Relaxed crystal structures

BaGa2SnS6 (P1), relaxed in r2SCAN+rVV10:
{"group": "P1", "cell": {"a": 6.326, "b": 6.268, "c": 6.44, "alpha": 102.86, "beta": 98.72, "gamma": 98.73}, "sites": [["Ba", "1a", 0, 0, 0], ["Sn", "1a", 0.4632, 0.2013, 0.5909], ["Ga", "1a", 0.5978, 0.4898, 0.1803], ["Ga", "1a", 0.1638, 0.6192, 0.4383], ["S", "1a", 0.1065, 0.2878, 0.53], ["S", "1a", 0.5556, 0.1388, 0.2376], ["S", "1a", 0.2608, 0.5651, 0.1108], ["S", "1a", 0.4031, 0.87, 0.7211], ["S", "1a", 0.7477, 0.4393, 0.8728], ["S", "1a", 0.8539, 0.758, 0.4184]]}

BaZnSn2S6 (P1), relaxed in r2SCAN+rVV10:
{"group": "P1", "cell": {"a": 6.501, "b": 6.37, "c": 6.39, "alpha": 100.82, "beta": 100.97, "gamma": 97.69}, "sites": [["Ba", "1a", 0, 0, 0], ["Sn", "1a", 0.4315, 0.1715, 0.6118], ["Sn", "1a", 0.5773, 0.4927, 0.2002], ["Zn", "1a", 0.1542, 0.6057, 0.4698], ["S", "1a", 0.0885, 0.2651, 0.5453], ["S", "1a", 0.5341, 0.1246, 0.2629], ["S", "1a", 0.2234, 0.5564, 0.1199], ["S", "1a", 0.4033, 0.85, 0.7484], ["S", "1a", 0.7258, 0.4182, 0.8744], ["S", "1a", 0.8501, 0.7646, 0.4335]]}

BaBeSn2S6 (P1), relaxed in r2SCAN+rVV10:
{"group": "P1", "cell": {"a": 6.411, "b": 6.158, "c": 6.536, "alpha": 107.31, "beta": 99.02, "gamma": 95.28}, "sites": [["Ba", "1a", 0, 0, 0], ["Sn", "1a", 0.4274, 0.2029, 0.5919], ["Sn", "1a", 0.5822, 0.5154, 0.2061], ["Be", "1a", 0.1482, 0.6346, 0.4441], ["S", "1a", 0.0952, 0.3319, 0.5222], ["S", "1a", 0.5444, 0.1311, 0.2425], ["S", "1a", 0.2219, 0.5757, 0.1296], ["S", "1a", 0.3756, 0.8686, 0.6998], ["S", "1a", 0.7283, 0.4379, 0.8715], ["S", "1a", 0.8661, 0.788, 0.4497]]}

BaSn2S5 (P1), relaxed in r2SCAN+rVV10:
{"group": "P1", "cell": {"a": 6.507, "b": 4.873, "c": 7.67, "alpha": 88.91, "beta": 99.11, "gamma": 67.17}, "sites": [["Ba", "1a", 0.03, 0.04, 0.015], ["Sn", "1a", 0.6728, 0.8925, 0.3643], ["Sn", "1a", 0.2935, 0.5943, 0.571], ["S", "1a", 0.6883, 0.7092, 0.087], ["S", "1a", 0.3326, 0.3601, 0.2944], ["S", "1a", -0.0206, 0.0611, 0.4456], ["S", "1a", 0.631, 0.7013, 0.6439], ["S", "1a", 0.249, 0.4275, 0.8408]]}

BaMgSn2S6 (P1), relaxed in r2SCAN+rVV10:
{"group": "P1", "cell": {"a": 6.463, "b": 6.628, "c": 6.377, "alpha": 96.93, "beta": 100.53, "gamma": 101.15}, "sites": [["Ba", "1a", 0, 0, 0], ["Sn", "1a", 0.4525, 0.1405, 0.6027], ["Sn", "1a", 0.5946, 0.4573, 0.1708], ["Mg", "1a", 0.179, 0.5733, 0.4759], ["S", "1a", 0.1057, 0.2179, 0.5537], ["S", "1a", 0.5468, 0.1009, 0.2514], ["S", "1a", 0.2422, 0.5153, 0.1092], ["S", "1a", 0.4409, 0.8311, 0.753], ["S", "1a", 0.7427, 0.3976, 0.8469], ["S", "1a", 0.8653, 0.7273, 0.3939]]}

BaSnS3 (C2221), relaxed in r2SCAN+rVV10:
{"group": "C222_1", "cell": {"a": 12.651, "b": 9.402, "c": 4.809}, "sites": [["Ba", "4a", 0.2885, 0, 0], ["Sn", "4b", 0, 0.1713, 0.25], ["S", "4a", 0.8888, 0, 0], ["S", "8c", 0.1351, 0.2922, 1.0152]]}

BaBeSn2S6 (P1), relaxed in r2SCAN:
{"group": "P1", "cell": {"a": 6.464, "b": 6.22, "c": 6.599, "alpha": 107.41, "beta": 99.09, "gamma": 95.44}, "sites": [["Ba", "1a", 0, 0, 0], ["Sn", "1a", 0.4217, 0.2072, 0.5902], ["Sn", "1a", 0.5778, 0.5155, 0.2041], ["Be", "1a", 0.1444, 0.6369, 0.4412], ["S", "1a", 0.0937, 0.3371, 0.5198], ["S", "1a", 0.54, 0.1362, 0.2445], ["S", "1a", 0.2202, 0.5773, 0.1305], ["S", "1a", 0.3671, 0.8752, 0.6957], ["S", "1a", 0.7206, 0.4379, 0.8712], ["S", "1a", 0.8622, 0.7857, 0.4448]]}
